Relaxed structures from a DFT study of gaseous MgH(tBu); name: (tert-butyl)hydridomagnesium

They can include metastable forms and fragments. An ion may have rearranged or come apart. Learned potentials proposed many of the starting structures.

The neutral form of MgH(tBu) (4 C, 10 H and 1 Mg atoms, singlet), relaxed in ωB97X-D3(BJ):
15
pbc="F F F"
Mg -0.534 -1.27 1.754
H -0.945 -2.244 3.098
C 1.086 0.92 0.475
C -0.029 -0.069 0.096
C -1.256 0.727 -0.375
C 0.465 -0.948 -1.064
H 2.01 0.409 0.798
H 1.363 1.56 -0.39
H 0.784 1.603 1.289
H -2.089 0.071 -0.689
H -1.646 1.403 0.407
H -1.008 1.365 -1.25
H 0.734 -0.331 -1.947
H 1.366 -1.529 -0.799
H -0.303 -1.667 -1.404

The cation of MgH(tBu) (4 C, 10 H and 1 Mg atoms, charge +1, doublet), relaxed in ωB97X-D3(BJ):
15
pbc="F F F"
Mg -0.571 -0.775 1.783
H -1.067 -1.282 3.282
C 1.106 0.757 0.559
C 0.084 -0.037 -0.226
C -1.314 0.532 -0.321
C 0.565 -0.938 -1.317
H 2.027 0.189 0.765
H 1.408 1.643 -0.036
H 0.726 1.199 1.506
H -2.047 -0.19 -0.716
H -1.704 0.972 0.624
H -1.307 1.391 -1.022
H 0.831 -0.324 -2.201
H 1.473 -1.491 -1.033
H -0.21 -1.646 -1.647

The anion of MgH(tBu) (4 C, 10 H and 1 Mg atoms, charge -1, doublet), relaxed in ωB97X-D3(BJ):
15
pbc="F F F"
Mg -0.704 -1.041 1.984
H -1.597 -2.567 1.701
C 0.781 1.339 0.482
C 0.015 0.042 0.228
C -1.216 0.347 -0.63
C 0.915 -0.929 -0.543
H 1.689 1.171 1.09
H 1.11 1.822 -0.471
H 0.169 2.08 1.027
H -1.805 -0.564 -0.848
H -1.898 1.066 -0.137
H -0.939 0.796 -1.615
H 1.239 -0.507 -1.526
H 1.839 -1.171 0.016
H 0.404 -1.886 -0.758

The neutral form of Mg(tBu) (4 C, 9 H and 1 Mg atoms, doublet), relaxed in ωB97X-D3(BJ):
14
pbc="F F F"
Mg 0.574 0.891 2.323
C 1.153 -0.882 -0.094
C 0.083 0.128 0.335
C -1.288 -0.555 0.385
C 0.045 1.297 -0.655
H 1.212 -1.746 0.592
H 0.929 -1.288 -1.103
H 2.159 -0.43 -0.148
H -2.092 0.139 0.685
H -1.566 -0.954 -0.614
H -1.306 -1.409 1.085
H -0.203 0.94 -1.677
H 1.017 1.818 -0.726
H -0.717 2.05 -0.387

The cation of Mg(tBu) (4 C, 9 H and 1 Mg atoms, charge +1, singlet), relaxed in ωB97X-D3(BJ):
14
pbc="F F F"
Mg 0.607 0.896 2.26
C 1.174 -0.879 -0.104
C 0.075 0.11 0.278
C -1.286 -0.566 0.433
C 0.022 1.312 -0.663
H 1.24 -1.735 0.586
H 0.927 -1.289 -1.102
H 2.166 -0.407 -0.189
H -2.081 0.133 0.737
H -1.576 -0.97 -0.556
H -1.267 -1.416 1.132
H -0.245 0.939 -1.671
H 0.992 1.825 -0.759
H -0.748 2.046 -0.38

The anion of Mg(tBu) (4 C, 9 H and 1 Mg atoms, charge -1, singlet), relaxed in ωB97X-D3(BJ):
14
pbc="F F F"
Mg 0.593 0.909 2.385
C 1.145 -0.873 -0.108
C 0.084 0.129 0.338
C -1.277 -0.562 0.375
C 0.035 1.286 -0.656
H 1.218 -1.736 0.582
H 0.939 -1.294 -1.125
H 2.154 -0.417 -0.154
H -2.083 0.128 0.692
H -1.579 -0.97 -0.623
H -1.29 -1.414 1.082
H -0.216 0.951 -1.694
H 1.003 1.819 -0.721
H -0.725 2.042 -0.375
